Relaxed structures from a DFT study of Sn on In's site next to a vacancy of In in In2O3 (Ia-3); on the In site with 6 O at 2.18 Å and the In site with 6 O at 2.13 to 2.23 Å

They can include metastable forms, forms that only their symmetry keeps from distorting, and reference structures, such as a clean host or a free molecule. Many lattices were held, and may come from another functional. Learned potentials proposed many of the starting structures, and made any amorphous part.

A supercell with the defect (62 In, 96 O and 1 Sn atoms, charge -2), relaxed in r2SCAN:
159
Lattice="0 -10.157 -10.157 0 -10.157 10.157 -10.157 0 10.157" pbc="T T T"
In -2.161 -10.122 -7.662
In -0.016 -7.614 -7.278
O -0.94 -11.573 -6.345
O -1.425 -8.815 -5.957
In -2.518 -12.336 -5.085
O -1.428 -13.898 -4.098
O -3.702 -8.808 -4.092
O -4.11 -11.584 -3.737
O -0.97 -6.492 -3.727
O -1.338 -11.123 -3.61
In -2.171 -15.246 -2.522
In -2.891 -10.157 -2.535
In -2.201 -5.071 -2.536
In -5.082 -12.684 -2.185
In -0.005 -7.617 -2.198
O -6.399 -11.049 -1.481
O -3.735 -14.259 -1.432
O -1.348 -9.185 -1.42
O -0.959 -13.778 -1.328
O -4.112 -8.722 -1.337
O -0.975 -3.654 -1.341
O -3.654 -11.489 -0.965
O -1.434 -6.427 -0.977
O -1.414 -16.514 -0.945
In -5.082 -15.228 0
In -2.538 -13.041 -0.004
In -7.678 -12.31 0.039
In -0.001 -10.157 -0.003
In -5.079 -10.141 0.005
In -2.54 -7.958 0.004
In -5.076 -5.076 0.001
In -0.012 -5.091 -0.001
In -2.542 -2.867 0.017
O -3.67 -16.583 0.942
O -1.428 -11.496 0.966
O -6.494 -8.811 0.99
O -3.658 -6.431 0.972
O -1.603 -1.466 1.163
O -4.095 -13.819 1.341
O -5.978 -11.574 1.311
O -0.97 -8.739 1.34
O -4.132 -3.681 1.348
O -1.334 -14.262 1.435
O -3.728 -9.181 1.43
O -6.407 -6.047 1.425
O -1.342 -4.192 1.416
O -1.156 -18.707 1.468
O -8.701 -11.306 1.596
In -5.079 -7.619 2.207
In -0.038 -2.493 2.168
In -2.882 -15.266 2.519
In -7.294 -10.166 2.544
In -2.198 -10.162 2.535
In -2.879 -5.087 2.542
In -5.076 -12.696 2.87
In -0.005 -7.621 2.881
In -5.045 -2.525 2.875
O -6.426 -14.273 3.642
O -4.119 -16.672 3.732
O -1.35 -16.174 3.682
O -9.212 -13.829 3.725
O -0.967 -11.596 3.727
O -3.726 -11.131 3.652
O -8.813 -9.158 3.676
O -6.047 -8.736 3.741
O -4.104 -6.506 3.748
O -1.345 -6.067 3.669
O -6.404 -4.111 3.655
O -3.726 -0.949 3.665
O -3.657 -13.905 4.101
O -6.476 -11.509 4.122
O -1.429 -8.827 4.106
O -8.734 -6.401 4.113
O -3.64 -3.735 4.116
In -7.634 -13.039 5.05
In -2.545 -17.43 5.086
In -5.087 -15.245 5.065
In 0 -15.227 5.079
In -2.542 -12.366 5.076
In -5.077 -10.157 5.077
In -0.007 -10.175 5.057
In -10.154 -10.148 5.091
In -7.62 -7.951 5.076
In -2.521 -7.28 5.107
In -5.063 -5.075 5.086
In -0.001 -5.078 5.078
In -7.599 -2.884 5.07
In -5.075 -0.01 5.067
O -6.511 -16.608 6.048
O -3.674 -8.812 6.025
O -1.423 -13.896 6.05
O -8.72 -11.497 6.056
O -6.504 -6.407 6.05
O -6.048 -13.823 6.41
O -4.101 -11.582 6.409
O -9.181 -8.725 6.434
O -0.926 -6.51 6.425
O -6.04 -3.648 6.423
O -6.478 -19.413 6.515
O -3.745 -16.203 6.501
O -8.81 -14.259 6.497
O -1.323 -11.154 6.481
O -6.427 -9.184 6.497
O -3.726 -6.046 6.514
O -8.811 -4.093 6.488
In -5.101 -17.781 7.282
In -10.156 -12.692 7.275
In -5.083 -7.615 7.278
In -7.279 -15.235 7.618
In -7.958 -10.153 7.617
In -2.865 -10.144 7.617
In -7.278 -5.048 7.632
In -5.073 -12.696 7.949
In -10.135 -17.821 8.004
O -1.449 -9.012 8.566
O -8.814 -16.172 8.743
O -3.737 -14.266 8.736
O -6.429 -11.135 8.722
O -8.823 -6.048 8.717
O -8.997 -1.488 8.661
O -6.025 -16.636 8.81
O -9.186 -11.577 8.82
O -4.183 -8.736 8.816
O -6.065 -6.476 8.81
O -8.472 -18.89 8.938
O -6.502 -13.89 9.18
O -3.669 -11.502 9.157
O -8.738 -8.815 9.187
O -6.497 -3.69 9.204
In -7.606 -17.444 10.149
In -5.085 -10.163 10.147
In -2.498 -7.997 10.131
In -10.15 -15.237 10.166
In -7.617 -12.356 10.151
In -7.623 -7.271 10.155
O -8.722 -13.892 11.132
O -6.545 -8.824 11.126
O -8.745 -3.797 11.087
O -9.154 -16.658 11.498
O -6.057 -11.595 11.49
O -9.193 -6.539 11.491
O -8.823 -11.129 11.579
O -3.81 -9.215 11.577
O -6.426 -6.049 11.582
In -10.153 -12.702 12.347
In -5.074 -7.634 12.329
In -7.948 -15.24 12.695
In -7.274 -10.162 12.686
In -7.985 -5.068 12.675
O -8.825 -9.199 13.789
O -9.175 -13.796 13.895
O -6.055 -8.732 13.905
O -6.493 -11.504 14.247
O -8.73 -6.43 14.263
In -7.634 -7.98 15.224
O -8.653 -11.441 16.18
O -9.183 -8.81 16.559
In -10.154 -12.691 17.453
Sn -7.985 -10.18 17.795
